Relaxed surfaces of InNb3O9 (P21)

Miller indices refer to the conventional cell with roughly a = 5.1 Å, b = 7.5 Å, c = 8.3 Å, beta = 91.7°. A slab's termination, or an adsorbate's site, needn't be the most stable one. Unless it was free, the lattice is the bulk crystal's, which may come from another functional.

A (001) slab (4 In, 12 Nb and 36 O atoms), relaxed in PBEsol:
52
Lattice="5.0898 0 0 0 7.458 0 0 0 30.7899" pbc="T T F"
O 3.876 2.001 7.521
O 3.874 5.239 7.542
O 1.905 3.62 7.873
O 1.914 7.348 7.98
In 4.949 3.617 8.2
Nb 2.383 1.658 8.542
Nb 2.377 5.582 8.559
O 0.67 2.117 9.553
O 0.674 5.099 9.581
O 3.241 1.477 10.13
O 3.236 5.769 10.14
O 0.267 7.313 11.109
Nb 4.916 1.605 11.249
Nb 4.841 5.326 11.297
O 4.295 3.585 11.443
O 1.409 2.209 12.25
O 1.431 5.027 12.27
O 4.045 6.009 13.033
O 4.021 1.236 13.061
Nb 2.388 1.961 13.781
Nb 2.34 5.561 13.775
O 1.685 7.4 13.877
O 3.138 3.684 14.159
In 4.865 0.016 14.896
O 0.911 2.204 15.15
O 0.984 5.123 15.17
O 3.372 1.394 15.62
O 3.446 5.933 15.64
In 4.581 3.745 15.894
O 1.218 7.413 16.631
O 2.671 3.671 16.913
Nb 2.016 1.832 17.015
Nb 1.968 5.69 17.009
O 0.336 4.965 17.729
O 0.311 2.28 17.757
O 2.925 1.298 18.52
O 2.947 5.938 18.54
O 0.061 7.314 19.347
Nb 4.605 1.597 19.493
Nb 4.53 5.334 19.541
O 4.089 3.584 19.681
O 1.121 2.04 20.65
O 1.115 5.206 20.66
O 3.682 1.37 21.209
O 3.686 5.846 21.237
Nb 1.979 1.853 22.231
Nb 1.973 5.387 22.248
In 4.497 7.346 22.59
O 2.442 3.619 22.81
O 2.452 7.349 22.917
O 0.482 1.51 23.248
O 0.481 5.73 23.269

A (010) slab (4 In, 12 Nb and 36 O atoms), relaxed in PBEsol with the first 22 atoms held:
52
Lattice="5.0898 0 0 0.2445 8.2368 0 0 0 29.8532" pbc="T T F"
O 4.507 6.449 12.48
O 3.429 0.977 12.565
O 3.862 3.884 12.653
Nb 0.042 0.012 12.821
Nb 2.515 2.479 13.09
Nb 2.864 5.725 13.219
O 0.805 1.738 13.526
O 1.396 4.35 13.46
O 1.862 7.227 13.486
O 4.74 8.032 14.848
O 3.166 2.603 14.928
O 3.619 5.358 14.941
In 5.068 3.639 15.005
O 0.828 1.788 16.209
O 1.906 7.26 16.294
O 1.473 4.353 16.382
Nb 5.292 8.225 16.55
Nb 2.819 5.758 16.819
Nb 2.47 2.512 16.948
O 3.473 1.01 17.215
O 3.938 3.887 17.189
O 4.529 6.499 17.255
O 4.903 8.158 7.102
O 2.16 4.324 8.513
O 1.301 1.675 8.633
Nb 0.124 0.066 8.702
O 2.031 7.183 8.681
O 3.865 1.346 9.449
Nb 2.95 5.802 9.447
Nb 2.599 2.672 9.464
O 4.611 6.633 9.531
O 4.112 4.078 9.916
O 0.622 0.187 11.185
O 1.787 2.884 11.214
O 2.155 5.69 11.229
In 0.337 4.583 11.358
O 0.774 0.242 18.58
In 0.3 4.611 18.574
O 1.741 2.89 18.721
O 2.161 5.675 18.709
O 4.49 6.597 19.962
O 3.519 0.958 20.1
O 3.928 3.936 20.054
Nb 0.135 0.008 20.19
Nb 2.523 2.446 20.595
Nb 2.883 5.802 20.771
O 1.528 4.349 21.025
O 0.819 1.711 21.146
O 1.775 7.247 21.177
In 4.929 3.705 21.972
O 3.264 2.573 22.308
O 3.789 5.453 22.329

A (10-2) slab (8 In, 24 Nb and 72 O atoms), relaxed in PBEsol with the first 42 atoms held:
104
Lattice="7.458 0 0 0 12.9054 0 0 0 27.3192" pbc="T T F"
O 3.544 12.578 11.498
In 3.702 6.648 11.574
O 1.261 11.003 11.727
Nb 1.915 3.62 11.774
Nb 5.516 3.564 11.77
O 5.911 11.016 11.781
O 3.638 4.435 11.973
Nb 5.247 12.88 11.999
Nb 1.518 0.025 12.071
O 7.367 8.47 12.097
O 2.182 1.889 12.29
O 4.99 1.902 12.344
Nb 1.787 9.341 12.301
Nb 5.644 9.286 12.297
In 7.431 6.258 12.497
O 7.273 0.327 12.573
O 3.625 9.763 12.811
O 2.156 7.285 13.027
O 5.079 7.343 13.078
O 1.177 4.422 13.379
O 5.951 4.408 13.432
O 2.222 12.416 13.887
O 4.906 12.402 13.94
O 1.35 9.481 14.241
O 5.885 9.538 14.292
O 7.354 7.061 14.508
O 3.544 3.591 14.747
In 3.702 10.566 14.822
O 1.261 2.016 14.976
O 5.911 2.029 15.029
Nb 1.915 7.538 15.022
Nb 5.516 7.483 15.019
Nb 5.247 3.893 15.248
O 3.638 8.353 15.222
Nb 1.518 3.943 15.32
O 7.367 12.389 15.346
Nb 5.644 0.299 15.546
Nb 1.787 0.354 15.549
O 2.182 5.808 15.538
O 4.99 5.82 15.592
In 7.431 10.176 15.745
O 7.273 4.245 15.821
O 4.934 4.529 7.552
O 2.389 4.574 7.571
O 0.016 12.671 7.626
O 1.815 1.803 7.849
O 3.749 0.123 8
O 5.853 1.835 8.04
O 1.464 7.268 8.135
O 3.655 8.844 8.142
O 5.875 7.24 8.236
In 3.668 2.925 8.273
O 2 10.878 8.329
O 5.487 10.854 8.291
Nb 1.752 12.788 8.346
Nb 5.617 12.802 8.353
O 7.382 4.816 8.772
Nb 1.757 9.026 8.831
Nb 5.371 8.991 8.803
Nb 5.53 5.48 8.948
Nb 1.791 5.565 8.928
In 0.127 2.703 8.962
O 7.396 9.24 9.066
O 3.646 6.053 9.551
O 2.103 3.478 9.833
O 5.007 3.584 9.886
O 5.874 0.152 10.141
O 1.329 0.274 10.094
O 2.293 8.572 10.595
O 4.93 8.595 10.616
O 1.428 5.665 10.998
O 5.866 5.695 11.066
O 7.335 3.151 11.168
O 3.606 0.767 16.151
O 2.137 11.129 16.253
O 5.157 11.159 16.322
O 1.201 8.228 16.704
O 6.022 8.252 16.724
O 5.058 3.645 17.225
O 2.145 3.766 17.178
O 1.278 0.335 17.433
O 5.832 0.44 17.486
O 7.375 10.771 17.768
O 3.667 7.584 18.253
In 3.856 1.215 18.357
Nb 1.801 11.344 18.372
Nb 5.52 11.259 18.391
Nb 1.642 7.833 18.516
Nb 5.486 7.798 18.488
O 3.653 12.008 18.547
In 7.397 0.994 19.046
Nb 1.888 4.022 18.966
Nb 5.481 4.036 18.973
O 5.729 5.946 18.991
O 1.758 5.97 19.028
O 2.146 9.584 19.083
O 7.384 7.98 19.177
O 5.193 9.556 19.184
O 2.124 2.084 19.279
O 0.02 3.796 19.319
O 5.544 2.116 19.471
O 3.745 4.152 19.693
O 6.118 12.25 19.748
O 1.205 12.295 19.767

A (102) slab (8 In, 24 Nb and 72 O atoms), relaxed in PBEsol with the first 44 atoms held:
104
Lattice="7.458 0 0 0 13.2856 0 0 0 26.9679" pbc="T T F"
O 4.906 3.541 11.017
O 2.222 3.589 11.042
O 5.885 13.085 11.298
Nb 1.787 1.788 11.52
Nb 5.644 1.803 11.467
In 7.431 11.53 11.619
O 3.544 5.892 11.698
O 3.625 1.201 11.827
Nb 1.518 5.258 11.923
Nb 5.247 5.339 11.889
O 7.354 9.396 11.986
O 7.273 4.705 12.114
In 3.702 12.352 12.193
Nb 1.915 8.794 12.345
Nb 5.516 8.809 12.292
O 2.156 10.798 12.514
O 5.079 10.736 12.559
O 5.951 7.008 12.771
O 1.177 7.056 12.796
O 3.638 8.429 13.101
O 5.911 1.948 13.267
O 1.261 2.003 13.266
O 4.99 4.601 13.702
O 2.182 4.656 13.701
O 7.367 11.46 13.867
O 4.906 12.833 14.172
O 2.222 12.882 14.197
O 1.35 9.153 14.408
O 5.885 9.091 14.454
Nb 5.644 11.095 14.623
Nb 1.787 11.08 14.676
In 7.431 7.537 14.775
O 3.544 1.899 14.854
Nb 5.247 1.346 15.045
O 3.625 10.493 14.982
Nb 1.518 1.264 15.079
O 7.354 5.402 15.141
O 7.273 0.711 15.27
In 3.702 8.359 15.349
Nb 5.516 4.815 15.448
Nb 1.915 4.801 15.501
O 2.156 6.805 15.67
O 5.951 3.014 15.926
O 1.177 3.063 15.951
O 2.507 12.859 7.381
O 7.162 5.775 7.567
O 5.311 11.417 7.817
O 1.801 7.523 7.874
O 5.165 7.703 8
O 1.329 3.722 8.206
O 5.503 3.764 8.183
O 7.266 9.328 8.175
O 3.468 9.689 8.213
O 3.466 5.274 8.276
Nb 1.478 5.687 8.33
Nb 5.415 5.881 8.325
In 7.129 2.454 8.634
O 7.332 0.234 8.656
Nb 1.793 9.273 8.746
Nb 5.513 9.616 8.664
Nb 1.87 12.92 8.975
In 3.626 3.134 9.076
Nb 5.485 12.678 9.219
O 5.14 1.392 9.366
O 2.279 1.531 9.437
O 1.343 11.058 9.414
O 3.685 12.412 9.933
O 6.193 11.024 9.984
O 1.223 5.966 10.104
O 5.805 5.971 10.089
O 2.132 8.623 10.496
O 5.103 8.82 10.477
O 7.371 2.215 10.768
O 1.331 13.157 11.286
O 5.06 6.732 15.682
O 3.642 4.389 16.2
O 1.374 11.069 16.491
O 5.861 11.266 16.472
O 2.076 0.632 16.879
O 4.952 0.637 16.864
O 7.414 7.477 17.035
O 2.464 8.865 16.984
O 6.008 5.073 17.531
O 1.411 5.211 17.601
O 5.072 8.831 17.554
Nb 1.756 7.211 17.749
In 7.355 3.469 17.892
Nb 5.599 6.969 17.993
Nb 5.522 10.616 18.222
In 3.4 4.149 18.334
O 3.603 6.37 18.312
Nb 1.784 10.273 18.304
Nb 1.686 0.722 18.643
Nb 5.207 0.917 18.638
O 7.195 1.33 18.691
O 1.774 2.84 18.784
O 5.058 2.881 18.761
O 7.197 10.2 18.755
O 3.537 10.562 18.792
O 1.436 12.186 18.968
O 5.53 12.366 19.094
O 1.582 8.473 19.151
O 3.433 0.828 19.401
O 6.236 7.03 19.587
